Relaxed point defects in FeCo3GeTi2Ga (P4/nmm)

Each is one defect in a periodic cell, named by the atoms that it adds and removes. Nearby atoms may have rearranged, and its site needn't be the most stable one. Unless it was free, the lattice is the bulk crystal's, which may come from another functional.

One Fe vacancy (Co24Fe7Ga8Ge8Ti16, net moment 1.9 μB), relaxed in r2SCAN:
63
Lattice="0.15 -8.1618 0 -8.1618 0.15 0 -8.0118 -8.0118 -11.7692" pbc="T T T"
Fe -13.057 -10.979 -11.762
Ti -13.014 -13.101 -10.39
Ti -13.1 -8.856 -10.39
Ge -10.957 -15.093 -10.34
Ge -15.007 -15.026 -10.34
Ti -8.937 -13.092 -10.318
Ge -11.023 -11.02 -10.325
Ge -15.09 -10.938 -10.325
Ti -9.015 -9.015 -10.318
Co -13.057 -10.979 -8.879
Co -10.988 -13.055 -8.844
Co -6.886 -13.135 -8.849
Co -8.976 -11.054 -8.835
Co -6.964 -9.053 -8.844
Co -11.066 -8.973 -8.849
Co -9.051 -6.973 -8.843
Co -13.132 -6.898 -8.805
Ga -8.938 -13.096 -7.366
Ga -13.02 -13.012 -7.37
Ti -6.93 -11.092 -7.366
Ti -11.022 -11.015 -7.366
Ga -9.014 -9.012 -7.366
Ga -13.093 -8.946 -7.37
Ti -7.009 -7.01 -7.359
Ti -11.093 -6.935 -7.359
Co -8.976 -11.054 -5.885
Co -4.895 -11.129 -5.886
Co -6.974 -9.052 -5.885
Co -11.053 -8.977 -5.885
Co -9.051 -6.973 -5.883
Co -4.97 -7.048 -5.885
Co -7.049 -4.969 -5.885
Co -11.128 -4.894 -5.885
Ti -4.932 -9.087 -4.41
Ti -9.014 -9.008 -4.403
Ga -2.922 -7.086 -4.399
Ga -7.018 -7.009 -4.399
Ti -5.007 -5.009 -4.41
Ti -9.087 -4.938 -4.403
Ga -3.006 -3.004 -4.403
Ga -7.084 -2.93 -4.403
Co -4.97 -7.048 -2.964
Co -2.895 -9.114 -2.92
Co -6.975 -9.042 -2.925
Co -9.051 -6.973 -2.89
Co -2.965 -5.054 -2.925
Co -7.045 -4.982 -2.92
Co -5.045 -2.967 -2.927
Co -9.126 -2.892 -2.934
Ti -3.002 -3.003 -1.451
Ti -7.087 -2.931 -1.451
Ti -3.012 -7.08 -1.379
Ti -6.928 -7.016 -1.379
Ge -0.93 -5.089 -1.444
Ge -5.004 -5.023 -1.429
Ge -0.998 -0.994 -1.444
Ge -5.086 -0.911 -1.429
Fe -0.889 -7.123 -0.007
Fe -7.065 -4.953 0
Fe -2.956 -5.034 0
Fe -0.964 -3.042 0
Fe -3.025 -0.981 0
Fe -7.133 -0.9 0
